Computed properties of Na2LiBaAlSe4 (P-42m)

Na2LiBaAlSe4 was derived from Na3BaAlSe4 (P-43m; itself a randomly generated crystal) by replacing 33.3% of the Na by Li in an ordered pattern.

The geometry is from PBEsol (VASP, 520 eV cutoff) under symmetry constraints. Single-point runs followed with the hybrid HSE06@PBE (GPAW) and r2SCAN (GPAW). Values from the machine-learned potential PET-OMAD-S follow a separate relaxation.

Computing times, on virtual CPUs of a shared server
Method | k-points | One run
PBEsol (VASP) | 4×4×4 | not given
r2SCAN (GPAW) | 4×4×4 | 1.7 min on 4 CPUs
HSE06@PBE (GPAW) | 2×2×2 | 54 s on 2 CPUs
PET-OMAD-S | n/a | under 1 s on 1 CPU
One run is the wall time to compute the 9-atom cell from scratch, at fixed geometry with those k-points, plus any analysis of its bands, orbitals and charges, which differs between methods.

A machine-learned potential finds that this structure, once disturbed, distorts and gains at least 248 meV per atom.

The crystal is tetragonal (P-42m). Its primitive cell in POSCAR format:
Na2LiBaAlSe4
1.0
6.2877 0 0
0 6.3365 0
0 0 6.3365
Li Na Al Se Ba
1 2 1 4 1
Direct
0.5 0 0
0 0.5 0
0 0 0.5
0.5 0.5 0.5
0.7065 0.7313 0.2687
0.2935 0.2687 0.2687
0.7065 0.2687 0.7313
0.2935 0.7313 0.7313
0 0 0

Al has 4 Se at 2.45 Å.

Property | Method and value
Band gap (eV) | PBEsol gives 2.06, HSE06@PBE gives 3.10, r2SCAN gives 2.76
Formation energy (eV/atom) | PBEsol gives −0.926, PET-OMAD-S gives −0.930
Volume per atom (Å³) | PBEsol gives 28.05, PET-OMAD-S gives 27.94
Mean static permittivity | PBEsol gives 9.1
Harmonic-mean electron mass (m_e) | PBEsol gives 0.352
Mean electronic permittivity | PBEsol gives 5.04

In PBEsol the gap is indirect; the valence edge is mainly Se p.

At 0 K, PBEsol finds it unstable against strain, though local-orbital LDA in the program SIESTA finds no imaginary vibration at the zone centre.